Relaxed structures from a DFT study of an adlayer of NO on Si-terminated tetragonal MoSi2(112)

They can include metastable forms and reference structures, such as a clean host or a free molecule. Learned potentials proposed many of the starting structures, and made any amorphous part.

A slab (Mo24NOSi60), relaxed in rev-vdW-DF2 with the first 48 atoms held:
86
Lattice="12.8556 0 0 -3.222 9.6417 0 0 0 25" pbc="T T F"
Si 3.178 3.18 6
Si 9.606 3.18 6
Si -0.039 6.394 6
Si 6.389 6.394 6
Si 3.172 9.608 6
Si 9.6 9.608 6
Si 5.609 2.397 6.673
Si 12.036 2.397 6.673
Si 2.392 5.611 6.673
Si 8.82 5.611 6.673
Si -0.825 8.825 6.673
Si 5.603 8.825 6.673
Mo 1.581 1.583 7.321
Mo 8.009 1.583 7.321
Mo 4.793 4.797 7.321
Mo 11.22 4.797 7.321
Mo 1.576 8.011 7.321
Mo 8.004 8.011 7.321
Si 3.982 0.769 7.968
Si 10.41 0.769 7.968
Si 0.765 3.983 7.968
Si 7.193 3.983 7.968
Si 3.977 7.197 7.968
Si 10.404 7.197 7.968
Si 3.196 3.199 8.641
Si 9.624 3.199 8.641
Si -0.02 6.413 8.641
Si 6.407 6.413 8.641
Si 3.191 9.627 8.641
Si 9.619 9.627 8.641
Mo 5.597 2.385 9.289
Mo 12.024 2.385 9.289
Mo 2.38 5.599 9.289
Mo 8.808 5.599 9.289
Mo -0.836 8.813 9.289
Mo 5.591 8.813 9.289
Si 1.57 1.571 9.937
Si 7.997 1.571 9.937
Si 4.781 4.785 9.937
Si 11.209 4.785 9.937
Si 1.564 7.999 9.937
Si 7.992 7.999 9.937
Si 4 0.787 10.609
Si 10.428 0.787 10.609
Si 0.784 4.001 10.609
Si 7.212 4.001 10.609
Si 3.995 7.215 10.609
Si 10.423 7.215 10.609
Mo 3.19 3.192 11.254
Mo 9.62 3.192 11.268
Mo -0.032 6.402 11.281
Mo 6.397 6.401 11.253
Mo 3.178 9.611 11.254
Mo 9.613 9.616 11.28
Si 5.633 2.403 11.842
Si 2.413 5.602 11.843
Si 8.822 5.607 11.847
Si 5.576 8.851 11.846
Si 12.025 2.399 11.871
Si -0.826 8.815 11.865
Si 1.645 1.617 12.551
Si 7.959 7.95 12.573
Si 11.239 4.77 12.725
Si 1.567 8.014 12.749
Si 7.993 1.572 12.786
Si 4.781 4.799 12.772
Mo 4.029 0.802 13.144
Mo 10.46 0.812 13.183
Mo 0.809 4.002 13.18
Mo 7.233 4.023 13.167
Mo 4.011 7.234 13.164
Mo -2.409 7.268 13.206
Si 9.639 3.123 13.876
Si 3.156 3.192 13.864
Si -0.078 6.404 13.899
Si 6.424 6.356 13.87
Si 3.193 9.619 13.858
Si 9.274 9.283 14.026
Si 5.561 2.527 14.304
Si 9.12 5.454 14.31
Si 2.286 5.828 14.294
Si 5.813 8.717 14.308
Si -0.398 2.178 14.401
Si -0.854 9.107 14.426
N 0.266 0.716 15.275
O 1.654 0.463 15.654

A slab (Mo24NOSi60), relaxed in rev-vdW-DF2 with the first 48 atoms held:
86
Lattice="12.8556 0 0 -3.222 9.6417 0 0 0 25" pbc="T T F"
Si 3.178 3.18 6
Si 9.606 3.18 6
Si -0.039 6.394 6
Si 6.389 6.394 6
Si 3.172 9.608 6
Si 9.6 9.608 6
Si 5.609 2.397 6.673
Si 12.036 2.397 6.673
Si 2.392 5.611 6.673
Si 8.82 5.611 6.673
Si -0.825 8.825 6.673
Si 5.603 8.825 6.673
Mo 1.581 1.583 7.321
Mo 8.009 1.583 7.321
Mo 4.793 4.797 7.321
Mo 11.22 4.797 7.321
Mo 1.576 8.011 7.321
Mo 8.004 8.011 7.321
Si 3.982 0.769 7.968
Si 10.41 0.769 7.968
Si 0.765 3.983 7.968
Si 7.193 3.983 7.968
Si 3.977 7.197 7.968
Si 10.404 7.197 7.968
Si 3.196 3.199 8.641
Si 9.624 3.199 8.641
Si -0.02 6.413 8.641
Si 6.407 6.413 8.641
Si 3.191 9.627 8.641
Si 9.619 9.627 8.641
Mo 5.597 2.385 9.289
Mo 12.024 2.385 9.289
Mo 2.38 5.599 9.289
Mo 8.808 5.599 9.289
Mo -0.836 8.813 9.289
Mo 5.591 8.813 9.289
Si 1.57 1.571 9.937
Si 7.997 1.571 9.937
Si 4.781 4.785 9.937
Si 11.209 4.785 9.937
Si 1.564 7.999 9.937
Si 7.992 7.999 9.937
Si 4 0.787 10.609
Si 10.428 0.787 10.609
Si 0.784 4.001 10.609
Si 7.212 4.001 10.609
Si 3.995 7.215 10.609
Si 10.423 7.215 10.609
Mo 3.187 3.192 11.264
Mo 9.612 3.19 11.269
Mo -0.024 6.405 11.27
Mo 6.4 6.41 11.28
Mo 3.183 9.617 11.281
Mo 9.614 9.611 11.257
Si 12.037 2.404 11.842
Si 8.822 5.61 11.85
Si -0.819 8.826 11.85
Si 5.619 2.399 11.866
Si 2.394 5.615 11.855
Si 5.591 8.841 11.877
Si 1.57 1.569 12.715
Si 4.793 4.814 12.679
Si 11.23 4.789 12.729
Si 1.577 8.012 12.732
Si 8.05 8.003 12.654
Si 8.032 1.599 12.752
Mo 3.994 0.813 13.165
Mo 10.46 0.79 13.16
Mo 0.807 4.014 13.167
Mo 7.225 4.043 13.161
Mo -2.408 7.236 13.171
Mo 4.031 7.231 13.208
Si 6.328 0.264 13.892
Si 3.175 3.178 13.853
Si 9.65 3.15 13.87
Si 0.003 6.4 13.865
Si 6.433 6.362 13.875
Si 9.624 9.585 13.858
Si -0.661 2.326 14.312
Si 9.001 5.527 14.328
Si -0.736 8.828 14.346
Si 5.529 2.631 14.389
Si 2.482 5.574 14.355
Si 6.049 8.657 14.451
N 3.88 8.6 14.78
O 4.955 8.865 15.747

A slab (Mo24NOSi60), relaxed in rev-vdW-DF2 with the first 48 atoms held:
86
Lattice="12.8556 0 0 -3.222 9.6417 0 0 0 25" pbc="T T F"
Si 3.178 3.18 6
Si 9.606 3.18 6
Si -0.039 6.394 6
Si 6.389 6.394 6
Si 3.172 9.608 6
Si 9.6 9.608 6
Si 5.609 2.397 6.673
Si 12.036 2.397 6.673
Si 2.392 5.611 6.673
Si 8.82 5.611 6.673
Si -0.825 8.825 6.673
Si 5.603 8.825 6.673
Mo 1.581 1.583 7.321
Mo 8.009 1.583 7.321
Mo 4.793 4.797 7.321
Mo 11.22 4.797 7.321
Mo 1.576 8.011 7.321
Mo 8.004 8.011 7.321
Si 3.982 0.769 7.968
Si 10.41 0.769 7.968
Si 0.765 3.983 7.968
Si 7.193 3.983 7.968
Si 3.977 7.197 7.968
Si 10.404 7.197 7.968
Si 3.196 3.199 8.641
Si 9.624 3.199 8.641
Si -0.02 6.413 8.641
Si 6.407 6.413 8.641
Si 3.191 9.627 8.641
Si 9.619 9.627 8.641
Mo 5.597 2.385 9.289
Mo 12.024 2.385 9.289
Mo 2.38 5.599 9.289
Mo 8.808 5.599 9.289
Mo -0.836 8.813 9.289
Mo 5.591 8.813 9.289
Si 1.57 1.571 9.937
Si 7.997 1.571 9.937
Si 4.781 4.785 9.937
Si 11.209 4.785 9.937
Si 1.564 7.999 9.937
Si 7.992 7.999 9.937
Si 4 0.787 10.609
Si 10.428 0.787 10.609
Si 0.784 4.001 10.609
Si 7.212 4.001 10.609
Si 3.995 7.215 10.609
Si 10.423 7.215 10.609
Mo 9.62 9.636 11.233
Mo 3.193 3.2 11.284
Mo 9.611 3.179 11.269
Mo -0.03 6.402 11.275
Mo 6.411 6.429 11.324
Mo 3.176 9.611 11.274
Si 2.391 5.587 11.849
Si 5.616 2.386 11.874
Si 12.03 2.392 11.857
Si 8.873 5.543 11.859
Si -0.83 8.811 11.86
Si 5.533 8.886 11.864
Si 4.797 4.816 12.442
Si 8.098 8.119 12.472
Si 1.545 1.571 12.688
Si 1.556 8.038 12.706
Si 8.004 1.543 12.829
Si 11.185 4.798 12.771
Mo 4.002 0.802 13.155
Mo 10.455 0.78 13.164
Mo 0.821 4.006 13.199
Mo 7.191 4.012 13.175
Mo 3.988 7.183 13.192
Mo 10.4 7.252 13.157
Si 12.786 0.017 13.864
Si 9.502 3.206 13.915
Si -0.174 6.452 13.884
Si 3.206 9.562 13.906
Si 3.066 3.053 13.987
Si 8.115 6.253 14.073
Si 6.243 8.104 14.083
Si 11.879 2.637 14.318
Si 2.133 5.934 14.278
Si -0.95 9.072 14.326
Si 5.625 2.433 14.368
Si 5.556 5.548 14.55
N 4.353 3.376 15.234
O 4.686 4.694 15.776

A slab (Mo24N4O4Si60), relaxed in rev-vdW-DF2 with the first 48 atoms held:
92
Lattice="12.8556 0 0 -3.222 9.6417 0 0 0 25" pbc="T T F"
Si 3.178 3.18 6
Si 9.606 3.18 6
Si -0.039 6.394 6
Si 6.389 6.394 6
Si 3.172 9.608 6
Si 9.6 9.608 6
Si 5.609 2.397 6.673
Si 12.036 2.397 6.673
Si 2.392 5.611 6.673
Si 8.82 5.611 6.673
Si -0.825 8.825 6.673
Si 5.603 8.825 6.673
Mo 1.581 1.583 7.321
Mo 8.009 1.583 7.321
Mo 4.793 4.797 7.321
Mo 11.22 4.797 7.321
Mo 1.576 8.011 7.321
Mo 8.004 8.011 7.321
Si 3.982 0.769 7.968
Si 10.41 0.769 7.968
Si 0.765 3.983 7.968
Si 7.193 3.983 7.968
Si 3.977 7.197 7.968
Si 10.404 7.197 7.968
Si 3.196 3.199 8.641
Si 9.624 3.199 8.641
Si -0.02 6.413 8.641
Si 6.407 6.413 8.641
Si 3.191 9.627 8.641
Si 9.619 9.627 8.641
Mo 5.597 2.385 9.289
Mo 12.024 2.385 9.289
Mo 2.38 5.599 9.289
Mo 8.808 5.599 9.289
Mo -0.836 8.813 9.289
Mo 5.591 8.813 9.289
Si 1.57 1.571 9.937
Si 7.997 1.571 9.937
Si 4.781 4.785 9.937
Si 11.209 4.785 9.937
Si 1.564 7.999 9.937
Si 7.992 7.999 9.937
Si 4 0.787 10.609
Si 10.428 0.787 10.609
Si 0.784 4.001 10.609
Si 7.212 4.001 10.609
Si 3.995 7.215 10.609
Si 10.423 7.215 10.609
Mo 3.191 9.613 11.205
Mo 3.183 3.213 11.252
Mo 9.621 3.187 11.284
Mo -0.015 6.403 11.284
Mo 6.387 6.382 11.29
Mo 9.605 9.603 11.259
Si 5.591 2.382 11.867
Si 12.049 2.382 11.891
Si 2.369 5.638 11.865
Si 8.827 5.588 11.919
Si 5.559 8.834 11.893
Si -0.844 8.804 11.971
Si 1.622 8.075 12.48
Si 1.653 1.613 12.555
Si 8.061 1.615 12.555
Si -1.584 4.752 12.623
Si 7.974 7.953 12.568
Si 4.782 4.774 12.73
Mo 4.008 0.794 13.127
Mo 10.475 0.8 13.17
Mo 0.82 4.032 13.216
Mo 7.235 3.974 13.209
Mo 10.438 7.209 13.161
Mo 3.974 7.279 13.214
Si 3.254 3.071 13.885
Si 9.628 3.098 13.919
Si 6.285 6.609 13.899
Si -0.175 6.3 14.079
Si 9.269 9.194 14.094
Si 6.001 1.946 14.306
Si 2.688 5.427 14.291
Si -0.349 2.126 14.417
Si 5.469 9.175 14.434
Si 9.4 5.4 14.522
Si -0.771 8.943 14.568
Si 2.353 8.905 14.641
N 7.154 5.344 14.761
N 6.551 0.597 15.304
N 0.34 0.662 15.258
N 0.207 7.6 15.255
O 1.655 0.339 15.728
O 7.931 0.37 15.716
O 8.177 5.6 15.73
O 1.495 7.968 15.81

A slab (Mo24N4O4Si60), relaxed in rev-vdW-DF2 with the first 48 atoms held:
92
Lattice="12.8556 0 0 -3.222 9.6417 0 0 0 25" pbc="T T F"
Si 3.178 3.18 6
Si 9.606 3.18 6
Si -0.039 6.394 6
Si 6.389 6.394 6
Si 3.172 9.608 6
Si 9.6 9.608 6
Si 5.609 2.397 6.673
Si 12.036 2.397 6.673
Si 2.392 5.611 6.673
Si 8.82 5.611 6.673
Si -0.825 8.825 6.673
Si 5.603 8.825 6.673
Mo 1.581 1.583 7.321
Mo 8.009 1.583 7.321
Mo 4.793 4.797 7.321
Mo 11.22 4.797 7.321
Mo 1.576 8.011 7.321
Mo 8.004 8.011 7.321
Si 3.982 0.769 7.968
Si 10.41 0.769 7.968
Si 0.765 3.983 7.968
Si 7.193 3.983 7.968
Si 3.977 7.197 7.968
Si 10.404 7.197 7.968
Si 3.196 3.199 8.641
Si 9.624 3.199 8.641
Si -0.02 6.413 8.641
Si 6.407 6.413 8.641
Si 3.191 9.627 8.641
Si 9.619 9.627 8.641
Mo 5.597 2.385 9.289
Mo 12.024 2.385 9.289
Mo 2.38 5.599 9.289
Mo 8.808 5.599 9.289
Mo -0.836 8.813 9.289
Mo 5.591 8.813 9.289
Si 1.57 1.571 9.937
Si 7.997 1.571 9.937
Si 4.781 4.785 9.937
Si 11.209 4.785 9.937
Si 1.564 7.999 9.937
Si 7.992 7.999 9.937
Si 4 0.787 10.609
Si 10.428 0.787 10.609
Si 0.784 4.001 10.609
Si 7.212 4.001 10.609
Si 3.995 7.215 10.609
Si 10.423 7.215 10.609
Mo 3.195 9.616 11.201
Mo 3.188 3.213 11.257
Mo 9.614 3.172 11.269
Mo -0.027 6.402 11.293
Mo 6.39 6.391 11.262
Mo 9.604 9.62 11.265
Si 5.598 2.38 11.871
Si 2.359 5.646 11.868
Si 8.841 5.592 11.865
Si 5.575 8.808 11.862
Si -0.787 2.386 11.961
Si -0.835 8.808 11.959
Si 1.649 1.605 12.545
Si 1.635 8.072 12.481
Si 8.053 1.605 12.579
Si 7.942 7.992 12.61
Si 4.817 4.767 12.715
Si 11.229 4.777 12.731
Mo 4.019 0.794 13.128
Mo 10.461 0.778 13.21
Mo 0.824 4.021 13.211
Mo 7.215 3.978 13.177
Mo -2.416 7.247 13.177
Mo 3.996 7.271 13.201
Si 3.206 3.041 13.9
Si 9.515 3.459 13.904
Si 6.307 6.379 13.895
Si 9.369 9.369 14.021
Si -0.151 6.284 14.067
Si 6.012 1.981 14.327
Si 2.783 5.37 14.27
Si 8.638 5.929 14.344
Si 5.325 9.177 14.364
Si -0.715 8.901 14.559
Si 2.357 8.907 14.644
N 10.396 2.169 14.704
Si -0.042 2.365 14.82
N 6.536 0.607 15.323
N 0.513 0.714 15.252
N 0.25 7.567 15.25
O 1.796 0.308 15.744
O 7.918 0.347 15.733
O 11.344 2.486 15.709
O 1.54 7.932 15.809

A slab (Mo24N4O4Si60), relaxed in rev-vdW-DF2 with the first 48 atoms held:
92
Lattice="12.8556 0 0 -3.222 9.6417 0 0 0 25" pbc="T T F"
Si 3.178 3.18 6
Si 9.606 3.18 6
Si -0.039 6.394 6
Si 6.389 6.394 6
Si 3.172 9.608 6
Si 9.6 9.608 6
Si 5.609 2.397 6.673
Si 12.036 2.397 6.673
Si 2.392 5.611 6.673
Si 8.82 5.611 6.673
Si -0.825 8.825 6.673
Si 5.603 8.825 6.673
Mo 1.581 1.583 7.321
Mo 8.009 1.583 7.321
Mo 4.793 4.797 7.321
Mo 11.22 4.797 7.321
Mo 1.576 8.011 7.321
Mo 8.004 8.011 7.321
Si 3.982 0.769 7.968
Si 10.41 0.769 7.968
Si 0.765 3.983 7.968
Si 7.193 3.983 7.968
Si 3.977 7.197 7.968
Si 10.404 7.197 7.968
Si 3.196 3.199 8.641
Si 9.624 3.199 8.641
Si -0.02 6.413 8.641
Si 6.407 6.413 8.641
Si 3.191 9.627 8.641
Si 9.619 9.627 8.641
Mo 5.597 2.385 9.289
Mo 12.024 2.385 9.289
Mo 2.38 5.599 9.289
Mo 8.808 5.599 9.289
Mo -0.836 8.813 9.289
Mo 5.591 8.813 9.289
Si 1.57 1.571 9.937
Si 7.997 1.571 9.937
Si 4.781 4.785 9.937
Si 11.209 4.785 9.937
Si 1.564 7.999 9.937
Si 7.992 7.999 9.937
Si 4 0.787 10.609
Si 10.428 0.787 10.609
Si 0.784 4.001 10.609
Si 7.212 4.001 10.609
Si 3.995 7.215 10.609
Si 10.423 7.215 10.609
Mo 3.182 3.208 11.238
Mo 3.189 9.614 11.207
Mo 9.598 9.6 11.242
Mo 9.623 3.182 11.262
Mo -0.023 6.396 11.292
Mo 6.398 6.407 11.271
Si 12.035 2.391 11.915
Si 2.363 5.626 11.935
Si 8.805 5.605 11.873
Si 5.568 8.819 11.919
Si 5.579 2.344 11.992
Si -0.839 8.774 11.97
Si 1.615 1.558 12.429
Si 8.018 1.628 12.545
Si 4.836 4.78 12.518
Si 7.969 7.975 12.539
Si 1.64 8.068 12.514
Si 11.245 4.739 12.694
Mo 3.947 0.786 13.117
Mo 7.229 3.982 13.149
Mo 10.473 0.789 13.168
Mo 0.842 4.02 13.244
Mo 10.432 7.218 13.178
Mo 4.007 7.276 13.233
Si 9.564 3.03 13.909
Si 6.222 6.188 13.888
Si 2.845 2.724 14.138
Si -0.153 6.292 14.098
Si 9.247 9.201 14.083
Si 9.18 5.375 14.297
Si 5.366 9.26 14.433
Si -0.329 2.135 14.459
Si 2.942 5.292 14.456
Si 5.716 2.21 14.564
Si -0.774 8.932 14.588
Si 2.319 8.996 14.659
N 3.69 3.807 15.228
N 0.319 0.645 15.267
N 6.422 0.741 15.305
N 0.228 7.601 15.262
O 7.853 0.584 15.632
O 4.996 3.438 15.645
O 1.632 0.328 15.748
O 1.511 7.977 15.809

A slab (Mo24N4O4Si60), relaxed in rev-vdW-DF2 with the first 48 atoms held:
92
Lattice="12.8556 0 0 -3.222 9.6417 0 0 0 25" pbc="T T F"
Si 3.178 3.18 6
Si 9.606 3.18 6
Si -0.039 6.394 6
Si 6.389 6.394 6
Si 3.172 9.608 6
Si 9.6 9.608 6
Si 5.609 2.397 6.673
Si 12.036 2.397 6.673
Si 2.392 5.611 6.673
Si 8.82 5.611 6.673
Si -0.825 8.825 6.673
Si 5.603 8.825 6.673
Mo 1.581 1.583 7.321
Mo 8.009 1.583 7.321
Mo 4.793 4.797 7.321
Mo 11.22 4.797 7.321
Mo 1.576 8.011 7.321
Mo 8.004 8.011 7.321
Si 3.982 0.769 7.968
Si 10.41 0.769 7.968
Si 0.765 3.983 7.968
Si 7.193 3.983 7.968
Si 3.977 7.197 7.968
Si 10.404 7.197 7.968
Si 3.196 3.199 8.641
Si 9.624 3.199 8.641
Si -0.02 6.413 8.641
Si 6.407 6.413 8.641
Si 3.191 9.627 8.641
Si 9.619 9.627 8.641
Mo 5.597 2.385 9.289
Mo 12.024 2.385 9.289
Mo 2.38 5.599 9.289
Mo 8.808 5.599 9.289
Mo -0.836 8.813 9.289
Mo 5.591 8.813 9.289
Si 1.57 1.571 9.937
Si 7.997 1.571 9.937
Si 4.781 4.785 9.937
Si 11.209 4.785 9.937
Si 1.564 7.999 9.937
Si 7.992 7.999 9.937
Si 4 0.787 10.609
Si 10.428 0.787 10.609
Si 0.784 4.001 10.609
Si 7.212 4.001 10.609
Si 3.995 7.215 10.609
Si 10.423 7.215 10.609
Mo 9.606 3.188 11.242
Mo 3.186 9.606 11.188
Mo 12.845 0.001 11.283
Mo 3.173 3.176 11.264
Mo -0.022 6.406 11.255
Mo 6.401 6.396 11.28
Si 5.606 2.359 11.909
Si 12.03 2.39 11.908
Si 2.349 5.629 11.864
Si -0.807 8.822 11.895
Si 8.784 5.554 12.012
Si 5.552 8.801 12.02
Si 8.052 1.541 12.44
Si 11.211 4.853 12.513
Si 8.009 8.024 12.532
Si 1.654 8.059 12.465
Si 4.766 4.711 12.607
Si 1.58 1.617 12.692
Mo -2.399 7.234 13.141
Mo 4.037 0.782 13.187
Mo 10.444 0.843 13.187
Mo 7.211 3.966 13.214
Mo 0.769 4.054 13.199
Mo 3.986 7.186 13.172
Si 3.184 3.029 13.907
Si 9.407 9.44 13.881
Si 6.117 6.091 14.047
Si -0.223 6.232 14.069
Si 9.162 2.792 14.185
Si 2.724 5.364 14.276
Si 6.173 1.857 14.402
Si 11.725 2.927 14.412
Si -0.693 8.801 14.375
Si 2.492 8.791 14.606
Si 5.802 8.756 14.633
Si 8.937 5.841 14.73
N 6.737 7.237 15.199
N 0.245 7.544 15.222
N 6.779 0.417 15.258
N 10.277 3.611 15.27
O 8.06 6.973 15.744
O 1.533 7.883 15.75
O 8.087 0.071 15.764
O 9.966 4.902 15.784

A slab (Mo24N6O6Si60), relaxed in rev-vdW-DF2 with the first 48 atoms held:
96
Lattice="12.8556 0 0 -3.222 9.6417 0 0 0 25" pbc="T T F"
Si 3.178 3.18 6
Si 9.606 3.18 6
Si -0.039 6.394 6
Si 6.389 6.394 6
Si 3.172 9.608 6
Si 9.6 9.608 6
Si 5.609 2.397 6.673
Si 12.036 2.397 6.673
Si 2.392 5.611 6.673
Si 8.82 5.611 6.673
Si -0.825 8.825 6.673
Si 5.603 8.825 6.673
Mo 1.581 1.583 7.321
Mo 8.009 1.583 7.321
Mo 4.793 4.797 7.321
Mo 11.22 4.797 7.321
Mo 1.576 8.011 7.321
Mo 8.004 8.011 7.321
Si 3.982 0.769 7.968
Si 10.41 0.769 7.968
Si 0.765 3.983 7.968
Si 7.193 3.983 7.968
Si 3.977 7.197 7.968
Si 10.404 7.197 7.968
Si 3.196 3.199 8.641
Si 9.624 3.199 8.641
Si -0.02 6.413 8.641
Si 6.407 6.413 8.641
Si 3.191 9.627 8.641
Si 9.619 9.627 8.641
Mo 5.597 2.385 9.289
Mo 12.024 2.385 9.289
Mo 2.38 5.599 9.289
Mo 8.808 5.599 9.289
Mo -0.836 8.813 9.289
Mo 5.591 8.813 9.289
Si 1.57 1.571 9.937
Si 7.997 1.571 9.937
Si 4.781 4.785 9.937
Si 11.209 4.785 9.937
Si 1.564 7.999 9.937
Si 7.992 7.999 9.937
Si 4 0.787 10.609
Si 10.428 0.787 10.609
Si 0.784 4.001 10.609
Si 7.212 4.001 10.609
Si 3.995 7.215 10.609
Si 10.423 7.215 10.609
Mo 3.193 3.207 11.237
Mo 3.178 9.62 11.194
Mo 9.62 3.185 11.255
Mo -0.015 6.414 11.284
Mo 6.405 6.389 11.291
Mo 9.593 9.592 11.262
Si 2.363 5.627 11.922
Si 5.55 8.824 11.906
Si 5.568 2.362 12.005
Si 12.016 2.383 12.007
Si 8.867 5.551 11.97
Si -0.853 8.784 11.978
Si 1.595 1.578 12.422
Si 7.989 1.616 12.463
Si -1.544 4.785 12.546
Si 4.848 4.824 12.512
Si 1.628 8.08 12.496
Si 7.996 7.956 12.559
Mo 3.936 0.79 13.119
Mo 10.417 0.778 13.156
Mo 0.855 4.018 13.201
Mo -2.398 7.208 13.21
Mo 3.99 7.262 13.225
Mo 7.269 3.987 13.257
Si 6.234 6.448 13.89
Si 9.348 2.82 14.147
Si -0.117 6.279 14.088
Si 9.251 9.257 14.079
Si 2.754 2.658 14.222
Si 2.935 5.254 14.405
Si 5.362 9.245 14.441
Si 5.631 2.074 14.54
Si -0.532 2.269 14.62
Si 2.321 8.949 14.649
Si -0.81 8.977 14.592
N 7.366 5.355 14.691
Si 9.835 5.548 14.899
N 0.26 0.734 15.243
N 3.683 3.787 15.192
N 6.424 0.694 15.316
N 10.283 3.84 15.26
N 0.185 7.615 15.26
O 5.057 3.446 15.477
O 1.611 0.454 15.715
O 7.837 0.549 15.66
O 11.54 3.357 15.744
O 8.295 5.675 15.684
O 1.468 7.99 15.808

A slab (Mo24N6O6Si60), relaxed in rev-vdW-DF2 with the first 48 atoms held:
96
Lattice="12.8556 0 0 -3.222 9.6417 0 0 0 25" pbc="T T F"
Si 3.178 3.18 6
Si 9.606 3.18 6
Si -0.039 6.394 6
Si 6.389 6.394 6
Si 3.172 9.608 6
Si 9.6 9.608 6
Si 5.609 2.397 6.673
Si 12.036 2.397 6.673
Si 2.392 5.611 6.673
Si 8.82 5.611 6.673
Si -0.825 8.825 6.673
Si 5.603 8.825 6.673
Mo 1.581 1.583 7.321
Mo 8.009 1.583 7.321
Mo 4.793 4.797 7.321
Mo 11.22 4.797 7.321
Mo 1.576 8.011 7.321
Mo 8.004 8.011 7.321
Si 3.982 0.769 7.968
Si 10.41 0.769 7.968
Si 0.765 3.983 7.968
Si 7.193 3.983 7.968
Si 3.977 7.197 7.968
Si 10.404 7.197 7.968
Si 3.196 3.199 8.641
Si 9.624 3.199 8.641
Si -0.02 6.413 8.641
Si 6.407 6.413 8.641
Si 3.191 9.627 8.641
Si 9.619 9.627 8.641
Mo 5.597 2.385 9.289
Mo 12.024 2.385 9.289
Mo 2.38 5.599 9.289
Mo 8.808 5.599 9.289
Mo -0.836 8.813 9.289
Mo 5.591 8.813 9.289
Si 1.57 1.571 9.937
Si 7.997 1.571 9.937
Si 4.781 4.785 9.937
Si 11.209 4.785 9.937
Si 1.564 7.999 9.937
Si 7.992 7.999 9.937
Si 4 0.787 10.609
Si 10.428 0.787 10.609
Si 0.784 4.001 10.609
Si 7.212 4.001 10.609
Si 3.995 7.215 10.609
Si 10.423 7.215 10.609
Mo -0.033 6.402 11.211
Mo 3.183 9.618 11.242
Mo 12.838 0.003 11.255
Mo 3.187 3.186 11.277
Mo 9.643 3.186 11.273
Mo 6.388 6.373 11.313
Si 5.642 2.35 11.946
Si 8.841 5.549 11.921
Si 2.362 5.609 11.884
Si 5.566 8.838 11.881
Si 12.048 2.406 11.957
Si -0.849 8.819 11.981
Si 1.558 8.047 12.44
Si 1.64 1.63 12.549
Si 8.111 1.603 12.51
Si -1.569 4.859 12.532
Si 7.991 7.995 12.514
Si 4.817 4.793 12.783
Mo 10.378 7.266 13.127
Mo 10.488 0.709 13.173
Mo 4.061 0.795 13.236
Mo 7.261 3.934 13.213
Mo 3.975 7.259 13.162
Mo 0.793 4.049 13.288
Si 3.11 3.459 13.884
Si 6.355 6.35 13.937
Si 9.342 9.301 14.12
Si 2.806 9.219 14.188
Si 8.763 5.912 14.427
Si 2.151 6.041 14.407
Si 5.644 8.834 14.398
Si 9.291 3.372 14.471
Si -0.709 8.552 14.534
N 10.47 2.105 14.631
N 3.974 2.167 14.713
Si -0.913 5.817 14.671
Si 6.319 2.208 14.754
Si 0.102 2.293 14.879
N 0.64 0.626 15.286
N 6.894 0.596 15.323
N 0.05 7.152 15.305
N 9.677 4.758 15.467
O 1.953 0.162 15.606
O 8.255 0.224 15.64
O 11.43 2.241 15.666
O 4.927 2.48 15.723
O 1.452 6.969 15.672
O 10.967 5.144 15.928

A slab (Mo24N6O6Si60), relaxed in rev-vdW-DF2 with the first 48 atoms held:
96
Lattice="12.8556 0 0 -3.222 9.6417 0 0 0 25" pbc="T T F"
Si 3.178 3.18 6
Si 9.606 3.18 6
Si -0.039 6.394 6
Si 6.389 6.394 6
Si 3.172 9.608 6
Si 9.6 9.608 6
Si 5.609 2.397 6.673
Si 12.036 2.397 6.673
Si 2.392 5.611 6.673
Si 8.82 5.611 6.673
Si -0.825 8.825 6.673
Si 5.603 8.825 6.673
Mo 1.581 1.583 7.321
Mo 8.009 1.583 7.321
Mo 4.793 4.797 7.321
Mo 11.22 4.797 7.321
Mo 1.576 8.011 7.321
Mo 8.004 8.011 7.321
Si 3.982 0.769 7.968
Si 10.41 0.769 7.968
Si 0.765 3.983 7.968
Si 7.193 3.983 7.968
Si 3.977 7.197 7.968
Si 10.404 7.197 7.968
Si 3.196 3.199 8.641
Si 9.624 3.199 8.641
Si -0.02 6.413 8.641
Si 6.407 6.413 8.641
Si 3.191 9.627 8.641
Si 9.619 9.627 8.641
Mo 5.597 2.385 9.289
Mo 12.024 2.385 9.289
Mo 2.38 5.599 9.289
Mo 8.808 5.599 9.289
Mo -0.836 8.813 9.289
Mo 5.591 8.813 9.289
Si 1.57 1.571 9.937
Si 7.997 1.571 9.937
Si 4.781 4.785 9.937
Si 11.209 4.785 9.937
Si 1.564 7.999 9.937
Si 7.992 7.999 9.937
Si 4 0.787 10.609
Si 10.428 0.787 10.609
Si 0.784 4.001 10.609
Si 7.212 4.001 10.609
Si 3.995 7.215 10.609
Si 10.423 7.215 10.609
Mo 3.202 3.196 11.223
Mo 9.616 3.188 11.248
Mo -0.029 6.409 11.25
Mo 3.17 9.619 11.201
Mo 6.404 6.393 11.287
Mo 9.604 9.602 11.281
Si 2.349 5.625 11.916
Si -0.858 8.791 11.884
Si 5.547 8.818 11.907
Si 12.023 2.373 11.99
Si 8.84 5.559 11.974
Si 5.561 2.352 12.102
Si 1.626 1.626 12.464
Si 7.992 1.627 12.475
Si -1.572 4.807 12.504
Si 4.87 4.814 12.527
Si 1.629 8.068 12.473
Si 8.026 7.987 12.655
Mo 10.415 0.77 13.139
Mo 3.899 0.736 13.16
Mo 0.811 4.021 13.174
Mo -2.383 7.231 13.227
Mo 3.995 7.237 13.218
Mo 7.305 4.011 13.253
Si 6.277 6.521 13.885
Si 9.418 9.526 14.06
Si 9.357 2.821 14.178
Si -0.173 6.109 14.17
Si 2.939 5.048 14.322
Si -0.656 8.684 14.379
Si 5.382 9.224 14.434
Si -0.79 2.534 14.535
Si 2.41 2.38 14.623
Si 2.408 8.815 14.639
Si 5.421 1.897 14.682
N 7.322 5.361 14.701
Si 9.796 5.81 15.057
N 0.179 1.175 15.241
N 3.543 3.629 15.213
N 10.634 3.35 15.276
N 0.27 7.471 15.274
N 6.407 0.606 15.354
O 7.828 0.522 15.646
O 4.929 3.276 15.57
O 8.245 5.619 15.743
O 1.487 1.493 15.795
O 1.549 7.833 15.787
O 10.763 4.718 15.892
